Relaxed structures from a DFT study of perovskite PbTiO3; (001) film at +2% biaxial strain

They can include metastable forms, forms that only their symmetry keeps from distorting, and reference structures, such as a clean host or a free molecule. Many lattices were held, and may come from another functional. Learned potentials proposed many of the starting structures, and made any amorphous part.

A crystal, started in the perovskite structure (PbTiO3), relaxed in PBEsol while clamped as a (001) film:
{"group": "Amm2", "cell": {"a": 3.826, "b": 5.757, "c": 5.757}, "sites": [["O", "2a", 0, 0, 0.5307], ["O", "4e", 0.5, 0.2497, 0.2721], ["Pb", "2a", 0, 0, 0.9482], ["Ti", "2b", 0.5, 0, 0.4696]]}

A crystal, started in the perovskite structure (PbTiO3), relaxed in r2SCAN+rVV10 while clamped as a (001) film:
{"group": "Pm", "cell": {"a": 4.066, "b": 3.838, "c": 4.066, "beta": 90.0}, "sites": [["O", "1a", 0.5334, 0, 0.47], ["O", "1b", 0.0255, 0.5, 0.4783], ["O", "1b", 0.5251, 0.5, 0.978], ["Pb", "1a", 0.9524, 0, 0.0512], ["Ti", "1b", 0.4735, 0.5, 0.5301]]}

A crystal, started in the perovskite structure (PbTiO3), relaxed in LDA while clamped as a (001) film:
{"group": "Amm2", "cell": {"a": 3.815, "b": 5.659, "c": 5.659}, "sites": [["O", "2a", 0, 0, 0.5278], ["O", "4e", 0.5, 0.2479, 0.7694], ["Pb", "2a", 0, 0, 0.9525], ["Ti", "2b", 0.5, 0, 0.4731]]}
